Relaxed point defects in Li2CdGeO4 (I-42m)

Each is one defect in a periodic cell, named by the atoms that it adds and removes. Nearby atoms may have rearranged, and its site needn't be the most stable one. Unless it was free, the lattice is the bulk crystal's, which may come from another functional.

O in place of one Ge atom (Cd8Ge7Li16O33, charge -3, atomic moments summing to 0.9 μB), loosely relaxed in r2SCAN:
64
Lattice="-9.5528 0 0 0 -9.5528 0 -4.7764 -4.7764 7.9844" pbc="T T T"
Ge -4.768 -9.567 0.046
Ge -9.562 -4.761 0.055
Cd -7.212 -7.209 0.296
O -9.696 -8.857 0.422
Cd -2.237 -2.235 0.39
O -3.723 -8.51 1.039
O -5.746 -5.757 1.031
O -3.757 -3.758 0.992
O -8.467 -3.716 1.011
O -5.84 -1.091 0.994
O -1.066 -5.799 1.05
O -8.632 -8.537 1.339
O -0.956 -0.992 1.564
Li -7.21 -9.786 2.033
Li -4.664 -7.049 2.011
Li -2.523 -4.872 2.019
Li -7.038 -4.67 2.025
Li -4.878 -2.526 2.014
Li -2.342 -9.37 2.095
Li -9.775 -7.163 2.097
Li -9.339 -2.377 2.098
O -6.21 -8.161 2.699
O -3.445 -10.982 2.804
O -8.157 -6.15 2.757
O -10.988 -3.434 2.794
O -8.007 -11.066 3.16
O -11.076 -8.014 3.177
O -3.483 -6.08 3.187
O -6.079 -3.477 3.16
Cd -9.592 -9.598 3.652
Cd -4.81 -9.539 3.706
Cd -9.583 -4.805 3.739
Ge -7.232 -7.229 3.836
Ge -2.353 -2.35 3.87
Ge -7.027 -12.079 4.368
Ge -12.082 -7.038 4.382
Cd -4.785 -4.773 4.493
O -10.884 -10.897 4.909
O -8.244 -8.262 4.85
O -6.081 -10.663 5.027
O -3.48 -8.454 5.019
O -6.293 -6.319 5.002
O -8.461 -3.471 4.989
O -10.671 -6.108 5.067
O -3.263 -3.274 5.059
O -6.135 -13.01 5.942
Li -4.676 -11.79 5.899
Li -4.897 -7.334 5.898
Li -7.347 -4.896 5.86
Li -11.795 -4.677 5.92
Li -9.627 -11.936 5.983
Li -11.93 -9.671 5.968
Li -7.182 -9.472 5.987
Li -9.431 -7.213 5.977
O -13.012 -6.121 6.023
O -10.558 -8.565 6.891
O -8.473 -10.638 6.955
O -10.613 -13.277 7.091
O -13.286 -10.616 7.093
O -5.846 -8.477 7.093
O -8.474 -5.842 7.082
Cd -12.054 -7.07 7.705
Cd -6.907 -12.175 7.8
Ge -9.508 -9.568 7.923

O in place of one Ge atom (Cd8Ge7Li16O33, charge -5, atomic moments summing to 0.9 μB), loosely relaxed in r2SCAN:
64
Lattice="-9.5528 0 0 0 -9.5528 0 -4.7764 -4.7764 7.9844" pbc="T T T"
Ge -4.691 -4.8 0.025
Cd -7.332 -7.291 0.392
Cd -2.291 -2.123 0.375
O -1.043 -5.896 0.847
O -3.76 -8.532 0.919
O -8.464 -3.677 0.868
O -5.969 -1.097 0.904
O -5.765 -5.778 1.046
O -3.721 -3.737 1.065
O -8.333 -8.351 1.976
Li -4.628 -7.106 1.958
Li -2.406 -4.947 1.97
Li -7.082 -4.614 1.961
Li -4.929 -2.431 2.007
Li -2.475 -9.373 2.128
Li -9.732 -7.068 2.118
Li -9.334 -2.499 2.145
O -10.789 -1.28 2.117
Li -7.107 -9.782 2.183
O -5.936 -8.168 2.81
O -8.186 -5.94 2.752
O -10.869 -3.674 2.827
O -3.633 -10.896 2.865
O -11.118 -7.959 3.065
O -3.461 -6.118 3.084
O -6.12 -3.436 3.09
O -8.019 -11.139 3.207
Cd -9.577 -9.532 3.613
Ge -7.308 -7.292 3.6
Ge -2.195 -2.246 3.583
Cd -9.457 -4.755 4.04
Cd -4.716 -9.411 4.069
Ge -12.072 -7.011 4.333
Cd -4.761 -4.762 4.253
Ge -6.978 -12.069 4.383
O -8.215 -8.241 4.823
O -6.397 -6.257 4.78
O -3.175 -3.23 4.765
O -10.809 -10.93 4.862
O -6.108 -10.652 5.118
O -10.677 -6.161 5.11
O -3.178 -8.457 5.181
O -8.318 -3.411 5.251
Li -4.479 -11.793 5.735
O -5.879 -13.018 5.83
Li -11.852 -4.574 5.775
Li -9.413 -7.279 5.946
O -3.522 -6.02 5.873
Li -9.631 -11.866 6.032
Li -11.749 -9.77 6.006
Li -7.216 -9.416 6.007
Li -7.197 -4.989 5.989
Li -5.254 -6.624 6.267
O -10.477 -8.591 6.935
O -13.226 -10.629 7.036
O -8.435 -10.628 7.033
O -8.639 -5.901 7.021
O -10.705 -13.242 7.057
O -5.844 -8.403 7.052
Cd -12.072 -7.091 7.476
O -5.965 -5.076 7.575
Cd -6.864 -12.353 7.681
Ge -4.78 -9.535 7.928
Ge -9.646 -4.801 7.973

Li in place of one O atom (Cd8Ge8Li17O31, charge +1), loosely relaxed in r2SCAN:
64
Lattice="-9.5528 0 0 0 -9.5528 0 -4.7764 -4.7764 7.9844" pbc="T T T"
Ge -9.369 -9.363 0.083
Cd -2.357 -2.353 0.175
O -5.947 -5.944 0.896
O -3.792 -8.548 1.041
O -1.047 -5.808 1.032
O -8.546 -3.795 1.042
O -3.838 -3.836 1.037
O -5.808 -1.052 1.032
O -0.917 -0.916 1.058
Li -7.135 -7.148 1.67
Li -2.363 -9.544 1.949
Li -9.544 -2.361 1.945
Li -4.733 -7.182 1.976
Li -2.449 -4.808 1.962
Li -7.171 -4.739 1.967
Li -4.81 -2.446 1.968
Li -7.077 -9.743 2.087
Li -9.733 -7.089 2.074
O -3.419 -10.932 2.902
O -6.254 -8.198 2.948
O -8.199 -6.266 2.939
O -10.945 -3.411 2.89
O -8.215 -10.962 2.963
O -10.959 -8.213 2.959
O -3.448 -6.136 2.958
O -6.138 -3.45 2.962
Ge -2.409 -2.405 3.934
Cd -9.605 -9.605 4.011
Cd -4.785 -9.569 4.007
Ge -2.424 -7.169 3.981
Cd -9.571 -4.785 3.961
Ge -7.176 -2.432 3.985
Ge -7.221 -7.222 4.122
Cd -4.793 -4.797 4.105
O -6.203 -10.909 5.005
O -3.474 -8.146 5.023
O -10.899 -6.193 4.994
O -8.163 -3.486 5.014
O -10.981 -10.984 5.078
O -8.25 -8.253 5.097
O -6.185 -6.181 5.076
O -3.384 -3.388 5.063
Li -9.457 -12.017 5.943
Li -4.905 -11.931 5.941
Li -12.007 -9.453 5.938
Li -11.918 -4.902 5.942
Li -7.213 -9.576 6.048
Li -9.572 -7.207 6.043
Li -4.829 -7.124 6.075
Li -7.14 -4.828 6.064
O -10.493 -13.438 6.813
O -13.439 -10.486 6.798
O -5.765 -13.322 6.921
O -8.583 -10.634 6.938
O -10.629 -8.581 6.933
O -13.312 -5.756 6.928
O -5.871 -8.507 6.988
O -8.51 -5.871 6.987
Cd -11.963 -11.949 7.164
Cd -7.161 -11.996 7.932
Cd -11.994 -7.165 7.929
Ge -9.624 -9.622 7.966
Ge -4.827 -9.54 7.977
Ge -9.538 -4.832 7.983

Li in place of one O atom (Cd8Ge8Li17O31, charge +3), loosely relaxed in r2SCAN:
64
Lattice="-9.5528 0 0 0 -9.5528 0 -4.7764 -4.7764 7.9844" pbc="T T T"
Ge -4.771 -9.524 0.022
Ge -9.522 -4.773 0.023
Ge -4.804 -4.803 0.026
Cd -2.375 -7.123 0.102
Cd -7.122 -2.378 0.098
O -1.02 -1.019 0.704
O -5.865 -5.864 0.974
O -3.787 -8.486 1.066
O -0.942 -5.801 1.097
O -8.482 -3.789 1.068
O -5.798 -0.946 1.095
O -3.834 -3.834 1.157
Li -2.445 -9.574 1.872
Li -9.569 -2.445 1.874
Li -9.622 -9.619 1.976
Li -4.83 -7.162 2.004
Li -7.158 -4.829 2.006
Li -2.344 -4.778 1.999
Li -4.778 -2.346 2.001
Li -6.865 -9.517 2.284
Li -9.513 -6.865 2.29
O -3.33 -6.223 2.847
O -3.338 -10.911 2.873
O -8.306 -10.679 2.906
O -10.676 -8.306 2.908
O -10.913 -3.334 2.87
O -6.222 -3.329 2.851
O -6.073 -8.046 3.207
O -8.047 -6.069 3.211
Cd -4.719 -4.721 3.714
Ge -7.232 -11.816 3.857
Ge -11.815 -7.232 3.854
Cd -4.671 -9.583 3.965
Cd -9.586 -4.667 3.965
Ge -2.377 -2.376 3.96
Ge -7.066 -7.066 4.29
Cd -9.502 -9.503 4.637
O -6.185 -10.836 4.892
O -3.238 -8.262 4.899
O -10.837 -6.184 4.89
O -8.264 -3.238 4.901
O -3.42 -3.423 4.954
O -10.99 -10.993 5.17
O -8.054 -8.058 5.361
O -5.978 -5.984 5.36
Li -4.843 -11.909 5.845
Li -11.909 -4.846 5.847
Li -4.524 -7.398 5.883
Li -7.399 -4.525 5.882
Li -9.486 -11.978 6.007
Li -11.978 -9.489 6.003
Li -9.57 -7.033 6.047
Li -7.031 -9.572 6.052
O -5.858 -13.203 6.805
O -13.204 -5.853 6.811
O -10.56 -13.395 6.861
O -13.394 -10.557 6.858
O -8.526 -10.54 6.931
O -10.54 -8.526 6.927
O -5.72 -8.485 6.978
O -8.489 -5.72 6.971
Ge -5.265 -5.26 7.076
Cd -11.805 -11.801 7.444
Cd -7.328 -7.325 7.959

Li in place of one Ge atom (Cd8Ge7Li17O32, charge -3), relaxed in r2SCAN:
64
Lattice="-9.5528 0 0 0 -9.5528 0 -4.7764 -4.7764 7.9844" pbc="T T T"
Li -9.552 -0.002 0.002
Cd -7.284 -7.277 0.179
Cd -2.278 -2.27 0.18
O -3.776 -8.491 1.016
O -5.808 -5.803 1.013
O -1.062 -5.776 1.016
O -8.492 -3.769 1.013
O -3.75 -3.746 1.014
O -5.783 -1.06 1.014
O -8.534 -8.531 1.316
O -1.023 -1.019 1.316
Li -7.132 -9.609 1.954
Li -2.424 -9.495 1.954
Li -9.612 -7.129 1.954
Li -4.747 -7.073 2.029
Li -2.48 -4.808 2.029
Li -7.076 -4.741 2.03
Li -4.812 -2.478 2.03
Li -9.497 -2.422 1.954
O -8.02 -11.086 2.874
O -3.463 -10.932 2.915
O -6.096 -8.168 2.916
O -11.092 -8.014 2.871
O -8.175 -6.09 2.915
O -10.938 -3.459 2.916
O -3.541 -6.013 3.169
O -6.018 -3.535 3.171
Cd -9.555 -9.551 3.277
Ge -11.876 -11.872 3.916
Ge -7.234 -7.228 3.917
Cd -4.779 -9.55 3.99
Cd -9.556 -4.774 3.991
Ge -2.458 -7.095 4.064
Ge -7.1 -2.453 4.066
Cd -4.779 -4.773 4.705
O -10.793 -10.789 4.812
O -8.316 -8.311 4.811
O -6.16 -10.866 5.066
O -3.396 -8.235 5.066
O -6.315 -6.309 5.109
O -10.871 -6.158 5.067
O -8.239 -3.393 5.066
O -3.243 -3.238 5.107
Li -4.72 -11.904 6.028
Li -9.586 -11.849 5.953
Li -11.852 -9.585 5.952
Li -7.257 -9.519 5.952
Li -9.52 -7.254 5.952
Li -4.837 -7.196 6.026
Li -7.201 -4.833 6.029
Li -11.911 -4.717 6.027
O -5.8 -13.306 6.663
O -13.314 -5.79 6.666
O -10.56 -13.265 6.965
O -13.272 -10.553 6.966
O -8.525 -10.58 6.97
O -10.584 -8.522 6.968
O -5.842 -8.546 6.966
O -8.553 -5.835 6.967
Cd -7.05 -12.055 7.802
Cd -12.058 -7.047 7.796
Ge -9.557 -14.326 7.983
Ge -9.555 -9.551 7.983
Ge -4.779 -9.549 7.982

Cd in place of one O atom (Cd9Ge8Li16O31, charge +2), loosely relaxed in r2SCAN:
64
Lattice="-9.5528 0 0 0 -9.5528 0 -4.7764 -4.7764 7.9844" pbc="T T T"
Ge -9.518 -9.52 0.037
Cd -2.388 -2.387 0.031
O -5.884 -5.883 0.926
O -3.801 -8.548 1.009
O -1.059 -5.762 0.958
O -8.545 -3.804 1.01
O -3.787 -3.786 1.047
O -5.757 -1.062 0.961
O -0.993 -0.998 1.073
Cd -7.994 -7.96 1.476
Li -4.826 -7.199 1.939
Li -7.196 -4.82 1.942
Li -2.417 -9.559 1.976
Li -2.403 -4.755 1.955
Li -9.557 -2.427 1.978
Li -4.755 -2.405 1.957
Li -6.735 -9.995 2.35
Li -10.01 -6.707 2.374
O -3.427 -6.16 2.878
O -6.16 -3.427 2.88
O -8.213 -10.971 2.976
O -3.425 -10.914 2.952
O -10.965 -8.208 2.974
O -6.267 -8.239 2.969
O -8.247 -6.257 2.976
O -10.914 -3.432 2.959
Cd -4.756 -4.757 3.928
Cd -9.571 -9.571 4.031
Ge -2.464 -7.164 3.977
Ge -7.16 -2.459 3.978
Ge -2.405 -2.406 3.954
Ge -7.181 -7.179 4.12
Cd -4.726 -9.587 4.175
Cd -9.593 -4.721 4.203
O -6.184 -10.942 4.999
O -10.946 -6.19 5.001
O -6.119 -6.12 5.015
O -10.953 -10.956 5.066
O -8.21 -8.211 5.105
O -3.483 -8.099 5.065
O -8.093 -3.478 5.07
O -3.399 -3.401 5.05
Li -9.386 -11.958 5.908
Li -11.964 -9.393 5.905
Li -4.843 -11.98 5.966
Li -7.192 -9.588 6.014
Li -9.587 -7.198 6.013
Li -4.808 -7.092 6.036
Li -11.981 -4.846 5.967
Li -7.092 -4.805 6.033
O -10.486 -13.407 6.754
O -13.404 -10.487 6.757
O -8.564 -10.593 6.928
O -10.593 -8.568 6.924
O -5.831 -8.496 6.891
O -8.5 -5.832 6.888
O -5.782 -13.316 6.964
O -13.302 -5.779 6.97
Cd -11.676 -11.679 7.157
Ge -4.808 -9.521 7.914
Ge -9.521 -4.81 7.915
Cd -7.189 -11.967 7.969
Ge -9.57 -9.57 7.978
Cd -11.961 -7.194 7.97

Cd in place of one O atom (Cd9Ge8Li16O31, charge +4), loosely relaxed in r2SCAN:
64
Lattice="-9.5528 0 0 0 -9.5528 0 -4.7764 -4.7764 7.9844" pbc="T T T"
Ge -4.876 -4.712 0.02
Ge -9.576 -4.819 0.147
Cd -7.19 -2.372 0.279
O -1.008 -1.122 0.667
Cd -9.653 -7.899 0.863
O -5.883 -5.846 0.944
O -3.764 -8.532 1.031
O -5.796 -0.899 1.113
O -1.065 -5.869 1.185
O -8.555 -3.82 1.159
O -3.839 -3.834 1.161
Li -2.303 -9.677 1.812
Li -9.589 -2.332 1.943
Li -4.913 -7.162 1.955
Li -7.192 -4.839 2.049
Li -4.76 -2.363 1.986
Li -2.394 -4.754 2.088
Li -7.015 -9.518 2.217
O -3.306 -10.95 2.809
O -10.708 -8.252 2.792
O -3.451 -6.246 2.815
O -8.225 -10.805 2.928
Li -9.747 -6.456 2.95
O -6.195 -3.355 2.869
O -10.87 -3.367 2.963
O -6.201 -8.016 3.105
O -8.058 -5.878 3.401
Cd -4.725 -9.565 3.675
Cd -4.742 -4.731 3.74
Ge -2.371 -7.257 3.783
Ge -7.127 -11.824 3.923
Ge -2.394 -2.376 3.96
Cd -9.507 -9.545 4.271
Ge -7.118 -7.073 4.285
Cd -9.568 -4.429 4.345
O -10.815 -6.218 4.691
O -3.264 -8.376 4.787
O -6.047 -10.811 4.891
O -3.413 -3.436 4.97
O -11.005 -10.949 5.15
O -8.06 -3.149 5.149
O -8.126 -8.12 5.272
O -5.958 -6.069 5.386
Li -4.809 -11.935 5.832
Li -11.925 -4.92 5.802
Li -9.458 -11.805 5.948
Li -4.505 -7.57 5.861
Li -7.327 -4.631 5.922
Li -7.041 -9.569 5.964
Li -11.928 -9.458 5.981
Li -9.647 -7.109 5.988
O -10.468 -13.444 6.735
O -13.147 -5.997 6.749
O -5.71 -13.307 6.913
O -8.607 -10.393 6.865
O -8.507 -5.8 6.923
O -5.706 -8.6 6.988
O -10.659 -8.433 6.996
Ge -5.219 -5.466 7.042
O -13.517 -10.893 7.224
Cd -11.656 -11.833 7.386
Cd -7.332 -7.389 7.926
Cd -7.45 -11.786 7.964
Ge -9.528 -4.8 7.964

Cd in place of one O atom (Cd9Ge8Li16O31, charge -2), loosely relaxed in r2SCAN:
64
Lattice="-9.5528 0 0 0 -9.5528 0 -4.7764 -4.7764 7.9844" pbc="T T T"
Ge -0.143 -0.09 0.035
Ge -4.742 -4.735 0.064
O -1.279 -1.259 0.846
O -3.786 -8.52 0.934
O -1.073 -5.76 0.88
O -8.542 -3.836 0.945
O -5.733 -1.035 0.918
O -3.679 -3.679 1.009
O -5.713 -5.74 1.124
Cd -8.319 -8.327 1.674
Li -2.461 -9.606 1.92
Li -2.378 -4.7 1.946
Li -9.632 -2.466 1.891
Li -4.786 -7.209 2.01
Li -7.209 -4.836 2
Li -4.689 -2.372 1.955
Li -6.536 -9.896 2.42
Li -9.925 -6.577 2.365
O -8.078 -11.095 2.795
O -11.064 -8.098 2.879
O -3.418 -6.076 2.933
O -6.074 -3.453 2.915
O -3.44 -10.885 3.01
O -10.898 -3.432 2.992
O -5.89 -8.281 3.216
O -8.292 -5.95 3.197
Cd -9.451 -9.493 3.874
Ge -11.924 -11.92 3.974
Ge -7.269 -7.295 3.955
Ge -2.464 -7.123 3.999
Ge -7.134 -2.483 3.957
Cd -4.824 -4.833 4.062
Cd -4.627 -9.614 4.431
Cd -9.628 -4.646 4.37
O -6.171 -11.008 5.036
O -10.869 -10.866 4.967
O -6.217 -6.221 4.992
O -3.391 -3.406 4.997
O -11.01 -6.142 5.076
O -8.129 -3.324 5.142
O -3.322 -8.091 5.188
O -8.16 -8.151 5.292
Li -9.504 -11.808 5.948
Li -4.829 -7.146 5.933
Li -7.177 -4.839 5.885
Li -4.767 -12.067 5.986
Li -7.193 -9.647 5.951
Li -11.799 -9.479 5.957
Li -9.655 -7.18 5.97
Li -12.059 -4.762 6.034
O -13.324 -10.499 6.639
O -10.498 -13.301 6.688
O -5.745 -8.627 6.74
O -8.626 -5.739 6.748
O -5.846 -13.424 6.798
O -13.411 -5.834 6.892
O -8.543 -10.544 6.975
O -10.571 -8.513 7.017
Cd -7.268 -7.266 7.527
Cd -7.14 -12.013 7.825
Cd -11.863 -11.839 7.792
Ge -4.745 -9.596 7.831
Ge -9.57 -4.729 7.847
Cd -12.017 -7.126 7.956

Cd in place of one O atom (Cd9Ge8Li16O31, charge +3, atomic moments summing to 0.6 μB), loosely relaxed in r2SCAN:
64
Lattice="-9.5528 0 0 0 -9.5528 0 -4.7764 -4.7764 7.9844" pbc="T T T"
Ge -9.521 -4.815 0.043
Ge -4.874 -4.756 0.034
Cd -7.186 -2.379 0.229
O -1.021 -1.083 0.662
O -3.777 -8.523 1.023
Cd -9.421 -8.138 0.995
O -5.894 -5.849 0.991
O -0.91 -5.967 1.069
O -8.56 -3.808 1.125
O -5.803 -0.914 1.102
O -3.856 -3.847 1.182
Li -2.335 -9.643 1.822
Li -9.586 -2.336 1.91
Li -4.882 -7.172 1.962
Li -2.342 -4.789 2.007
Li -4.791 -2.36 1.986
Li -7.209 -4.82 2.054
Li -7.017 -9.483 2.187
O -3.325 -10.95 2.807
O -10.76 -8.255 2.82
O -3.408 -6.231 2.803
O -8.22 -10.802 2.915
Li -9.73 -6.501 2.882
O -10.894 -3.384 2.911
O -6.213 -3.352 2.895
O -6.146 -8.014 3.16
O -8.063 -5.88 3.402
Cd -4.726 -4.728 3.698
Cd -4.714 -9.592 3.769
Ge -2.376 -7.252 3.813
Ge -7.157 -11.821 3.94
Ge -2.385 -2.381 3.942
Cd -9.514 -9.545 4.249
Ge -7.118 -7.066 4.288
Cd -9.59 -4.436 4.307
O -10.815 -6.207 4.715
O -3.277 -8.345 4.835
O -6.086 -10.822 4.931
O -3.418 -3.437 4.945
O -10.966 -10.958 5.083
O -8.122 -3.144 5.144
O -8.141 -8.121 5.256
O -5.982 -6.04 5.388
Li -11.936 -4.886 5.82
Li -4.767 -11.893 5.853
Li -4.561 -7.56 5.873
Li -7.349 -4.61 5.914
Li -9.532 -11.822 6.027
Li -7.087 -9.57 6.004
Li -11.936 -9.529 5.991
Li -9.644 -7.119 5.992
O -13.172 -5.996 6.725
O -10.528 -13.399 6.781
O -5.713 -13.264 6.922
O -13.336 -10.568 6.898
O -8.578 -10.451 6.93
O -8.531 -5.779 6.92
O -5.777 -8.563 7.016
O -10.625 -8.458 6.996
Ge -5.229 -5.422 7.031
Cd -11.857 -11.939 7.641
Cd -7.313 -11.859 7.954
Cd -7.364 -7.351 7.973
Ge -9.556 -4.776 7.962

Cd in place of one O atom (Cd9Ge8Li16O31, charge +1, atomic moments summing to 0.7 μB), loosely relaxed in r2SCAN:
64
Lattice="-9.5528 0 0 0 -9.5528 0 -4.7764 -4.7764 7.9844" pbc="T T T"
Ge -4.761 -4.761 0.024
Cd -2.377 -2.375 0.016
Ge -9.534 -9.538 0.197
O -1.049 -5.762 0.915
O -5.757 -1.049 0.925
O -3.815 -8.555 0.973
O -5.795 -5.796 1.024
O -8.555 -3.822 0.977
O -3.744 -3.744 1.059
O -1.062 -1.066 1.152
Cd -7.918 -7.902 1.373
Li -4.827 -7.22 1.942
Li -7.216 -4.831 1.943
Li -2.372 -4.752 1.944
Li -2.469 -9.562 1.986
Li -9.562 -2.474 1.986
Li -4.751 -2.372 1.951
Li -6.762 -9.974 2.31
Li -9.983 -6.753 2.312
O -3.406 -6.157 2.852
O -6.16 -3.411 2.857
O -8.199 -11.003 2.968
O -3.45 -10.905 2.996
O -6.242 -8.256 3.007
O -10.998 -8.2 2.968
O -8.259 -6.238 3.006
O -10.91 -3.45 2.992
Cd -9.575 -9.578 3.932
Cd -4.769 -4.772 3.86
Ge -2.47 -7.147 3.981
Ge -7.148 -2.471 3.985
Ge -2.415 -2.414 3.966
Ge -7.189 -7.188 4.114
Cd -4.736 -9.599 4.273
Cd -9.601 -4.734 4.26
O -6.196 -10.976 5.044
O -10.976 -6.195 5.041
O -6.12 -6.118 4.998
O -3.427 -3.432 5.018
O -10.948 -10.952 5.059
O -8.232 -8.23 5.078
O -3.489 -8.063 5.08
O -8.07 -3.487 5.083
Li -9.376 -11.937 5.891
Li -11.935 -9.371 5.885
Li -4.826 -12.034 6.015
Li -7.213 -9.587 6.003
Li -9.588 -7.211 6.002
Li -12.028 -4.831 6.016
Li -4.818 -7.056 6.054
Li -7.063 -4.815 6.051
O -10.431 -13.421 6.641
O -13.423 -10.423 6.628
O -8.562 -10.575 6.939
O -10.577 -8.56 6.941
O -5.851 -8.49 6.86
O -8.494 -5.852 6.862
O -5.777 -13.36 7.047
O -13.346 -5.778 7.052
Cd -11.648 -11.643 7.208
Cd -7.193 -11.975 7.945
Ge -4.803 -9.529 7.853
Ge -9.529 -4.804 7.858
Cd -11.969 -7.195 7.962

Cd in place of one O atom (Cd9Ge8Li16O31, charge -1, atomic moments summing to 0.6 μB), loosely relaxed in r2SCAN:
64
Lattice="-9.5528 0 0 0 -9.5528 0 -4.7764 -4.7764 7.9844" pbc="T T T"
Ge -4.753 -4.747 0.044
O -1.215 -1.195 0.817
O -3.763 -8.528 0.946
O -1.086 -5.75 0.9
O -5.731 -1.065 0.932
O -8.545 -3.794 0.955
O -3.697 -3.701 1.008
O -5.749 -5.763 1.092
Cd -8.401 -8.444 1.737
Li -2.42 -9.603 1.912
Li -9.622 -2.417 1.889
Li -4.756 -7.202 2.004
Li -7.2 -4.785 1.997
Li -2.389 -4.707 1.959
Li -4.697 -2.388 1.967
Li -6.507 -9.901 2.422
Li -9.91 -6.575 2.354
O -8.112 -11.003 2.85
O -10.984 -8.127 2.904
O -3.405 -6.106 2.941
O -6.107 -3.427 2.929
O -3.423 -10.883 3.001
O -10.896 -3.41 2.98
O -8.262 -5.969 3.131
O -5.904 -8.26 3.173
Ge -7.249 -7.275 3.941
Ge -11.931 -11.929 3.982
Cd -9.496 -9.528 4.044
Ge -2.431 -7.144 3.997
Ge -7.157 -2.449 3.972
Cd -4.826 -4.83 4.051
Cd -9.601 -4.657 4.294
Cd -4.629 -9.6 4.378
O -6.168 -10.976 5.03
O -10.91 -10.905 5.039
O -6.22 -6.214 4.989
O -3.4 -3.411 4.999
O -10.971 -6.142 5.05
O -8.167 -3.312 5.132
O -8.165 -8.153 5.242
O -3.302 -8.127 5.17
Li -4.782 -12.031 5.95
Li -4.824 -7.166 5.897
Li -7.2 -4.829 5.865
Li -9.536 -11.856 5.992
Li -7.181 -9.628 5.963
Li -11.842 -9.512 6.001
Li -9.636 -7.168 5.976
Li -12.026 -4.781 5.982
O -5.858 -13.396 6.726
O -10.558 -13.31 6.791
O -13.326 -10.547 6.754
O -5.746 -8.61 6.752
O -13.394 -5.841 6.804
O -8.617 -5.737 6.76
O -8.55 -10.551 6.956
O -10.568 -8.522 6.99
Cd -7.255 -7.245 7.582
Cd -7.136 -12.007 7.82
Cd -11.881 -11.863 7.841
Ge -4.764 -9.568 7.868
Cd -12.011 -7.121 7.91
Ge -4.892 -4.841 7.891
Ge -9.56 -4.75 7.882

Cd in place of one Ge atom (Cd9Ge7Li16O32, charge -2), loosely relaxed in r2SCAN:
64
Lattice="-9.5528 0 0 0 -9.5528 0 -4.7764 -4.7764 7.9844" pbc="T T T"
Cd -0.008 -9.545 0.001
Cd -7.224 -7.219 0.133
Cd -2.335 -2.33 0.134
O -3.77 -8.503 1.02
O -5.795 -5.791 1.033
O -1.049 -5.783 1.021
O -8.504 -3.763 1.017
O -3.762 -3.758 1.034
O -5.789 -1.049 1.018
O -8.416 -8.414 1.447
O -1.139 -1.137 1.446
Li -7.076 -9.582 2.03
Li -2.481 -9.525 2.03
Li -9.583 -7.073 2.03
Li -4.74 -7.085 2.026
Li -2.468 -4.813 2.027
Li -7.087 -4.735 2.027
Li -9.524 -2.478 2.029
Li -4.818 -2.466 2.027
O -8.063 -11.043 2.866
O -3.496 -10.96 2.947
O -11.048 -8.059 2.861
O -6.064 -8.14 2.947
O -8.146 -6.057 2.947
O -10.966 -3.489 2.947
O -3.5 -6.054 3.125
O -6.059 -3.494 3.128
Cd -9.556 -9.551 3.474
Ge -2.356 -11.902 3.937
Ge -7.203 -7.197 3.935
Cd -4.779 -9.549 3.994
Ge -2.426 -7.128 4.044
Cd -9.557 -4.775 3.993
Ge -7.132 -2.422 4.048
Cd -4.779 -4.774 4.509
O -10.834 -10.83 4.856
O -8.276 -8.272 4.854
O -6.189 -10.835 5.036
O -3.366 -8.265 5.037
O -10.84 -6.188 5.036
O -8.271 -3.365 5.036
O -6.272 -6.267 5.117
O -3.286 -3.281 5.117
Li -9.592 -11.86 5.956
Li -4.749 -11.849 5.952
Li -11.862 -9.591 5.955
Li -7.246 -9.513 5.955
Li -4.808 -7.251 5.951
Li -9.514 -7.244 5.954
Li -7.256 -4.805 5.951
Li -11.856 -4.746 5.952
O -5.918 -13.189 6.533
O -13.2 -5.905 6.538
O -8.538 -10.567 6.95
O -10.571 -8.534 6.948
O -10.565 -13.278 6.959
O -13.283 -10.56 6.96
O -5.829 -8.541 6.959
O -8.547 -5.824 6.96
Cd -7.11 -11.995 7.846
Cd -12.001 -7.104 7.837
Ge -9.554 -9.551 7.983
Ge -4.779 -9.549 7.981
Ge -9.555 -4.775 7.981

Cd in place of one Ge atom (Cd9Ge7Li16O32, charge -1, atomic moments summing to 0.9 μB), relaxed in r2SCAN:
64
Lattice="-9.5528 0 0 0 -9.5528 0 -4.7764 -4.7764 7.9844" pbc="T T T"
Ge -4.777 -9.551 0.005
Ge -0.002 -4.772 0.004
Cd -7.191 -7.201 0.098
Cd -2.361 -2.342 0.12
O -3.77 -8.502 1.028
O -5.791 -5.79 1.033
O -1.043 -5.795 1.023
O -8.512 -3.754 1.025
O -3.767 -3.76 1.035
O -5.785 -1.05 1.024
O -8.398 -8.469 1.395
O -1.146 -1.081 1.415
Li -7.058 -9.609 2.05
Li -9.599 -7.114 2.017
Li -4.745 -7.097 2.021
Li -2.461 -4.808 2.007
Li -7.097 -4.744 2.01
Li -4.816 -2.456 2.023
Li -9.508 -2.438 2.023
Li -2.498 -9.502 2.057
O -8.091 -11.005 2.897
O -11.017 -8.096 2.893
O -8.152 -6.116 2.908
O -10.966 -3.439 2.909
O -3.492 -10.944 2.956
O -6.078 -8.162 2.95
O -3.474 -6.073 3.086
O -6.086 -3.477 3.089
Cd -9.556 -9.555 3.639
Ge -2.372 -11.908 3.947
Ge -7.188 -7.196 3.947
Cd -9.558 -4.776 3.916
Cd -4.781 -9.548 4.031
Ge -11.963 -7.129 4.037
Ge -7.146 -2.421 4.042
Cd -4.777 -4.773 4.38
O -10.867 -10.855 4.904
O -8.246 -8.249 4.904
O -10.836 -6.163 5.015
O -8.279 -3.389 5.01
O -6.183 -10.873 5.057
O -3.375 -8.224 5.057
O -6.245 -6.233 5.092
O -3.31 -3.316 5.097
Li -7.281 -4.813 5.927
Li -11.83 -4.735 5.932
Li -9.59 -11.883 5.959
Li -4.745 -11.878 5.959
Li -11.882 -9.584 5.972
Li -7.227 -9.516 5.976
Li -9.515 -7.22 5.962
Li -4.808 -7.216 5.965
O -5.941 -13.223 6.572
O -13.17 -5.862 6.589
O -8.544 -10.566 6.935
O -10.568 -8.534 6.934
O -10.563 -13.282 6.964
O -13.294 -10.571 6.966
O -5.818 -8.522 6.97
O -8.539 -5.82 6.969
Cd -7.142 -11.98 7.863
Cd -11.97 -7.121 7.862
Ge -9.556 -9.55 7.975
Cd -4.793 -4.769 7.971
